Relaxed point defects in Gd3Y5O12 (P1)

Each is one defect in a periodic cell, named by the atoms that it adds and removes. Nearby atoms may have rearranged, and its site needn't be the most stable one. Unless it was free, the lattice is the bulk crystal's, which may come from another functional.

One interstitial O atom (Gd12O49Y20, net moment 28 μB), relaxed in r2SCAN with the lattice free:
81
Lattice="6.2184 8.7286 -0.001 -6.1684 4.337 7.5701 -6.1457 4.3349 22.7206" pbc="T T T"
Gd 0.472 2.929 1.889
Gd 0.448 6.223 3.296
O 2.82 6.443 3.301
O -0.879 1.859 3.447
Y 3.132 10.872 3.781
O 1.072 4.084 3.877
O 0.814 7.254 5.297
O 2.82 9.417 5.502
O -2.189 3.344 5.591
Gd 0.447 9.49 5.654
O -1.979 6.16 7.074
Y -2.637 8.401 7.074
O 1.068 11.036 7.208
Y -2.863 2.03 7.321
Y 0.264 6.374 7.32
O -0.438 8.534 7.64
O -4.738 5.127 8.82
O 2.677 9.419 9.048
O -2.269 3.361 9.102
O -3.45 7.755 9.065
Y -2.495 5.609 9.227
Gd 0.442 9.933 9.22
O -0.235 5.476 9.381
O -0.82 11.877 9.371
O -4.448 5.28 10.254
O -0.539 8.627 10.806
Y -2.817 8.543 11.108
O 1.272 10.894 11.222
Y 0.113 12.857 11.225
O -2.193 6.387 11.381
Gd 0.057 9.753 12.801
O -4.956 5.256 12.905
Y -6.153 7.155 13.006
Y -3.046 11.518 13.016
O -0.836 11.953 13.008
O -2.18 9.36 13.146
Gd -2.677 5.153 13.225
O -5.275 8.525 14.577
O 1.074 10.51 14.701
Y 0.461 12.774 14.689
O -1.997 6.669 14.825
O -6.769 6.036 14.993
O -3.646 10.957 15.129
O -3.558 4.174 15.23
Gd -3.035 8.672 15.151
Y -6.128 7.576 16.535
O -0.397 12.092 16.65
O -1.753 9.476 16.905
O -3.91 7.449 16.977
Gd -2.623 11.677 17.046
Gd -8.844 6.256 18.439
O -6.475 6.418 18.441
O -3.88 10.568 18.625
Y -5.943 4.193 18.656
Y -2.847 8.536 18.698
Y -6.096 10.847 18.955
O -1.999 12.818 19.03
O -8.48 7.256 20.449
O -1.784 9.625 20.412
O -3.914 7.603 20.521
Y -6.145 7.169 20.575
Y -3.043 11.504 20.571
O -5.303 5 20.673
O -6.447 9.382 20.666
O -5.235 12.03 20.756
O -2.243 12.901 22.135
Y -5.899 10.673 22.471
Y -2.834 15.094 22.488
O -3.624 10.39 22.554
Gd -0.044 12.991 22.569
O -6.788 6.567 22.686
Y -3.045 11.951 24.115
O -6.555 9.324 24.198
O -5.355 12.025 24.258
Gd -8.801 9.874 24.372
Y -5.7 14.258 24.373
O -3.365 14.163 24.526
O -9.835 8.589 25.947
O -7.944 10.854 26.356
O -5.353 15.039 26.473
Gd -9.215 9.75 27.928
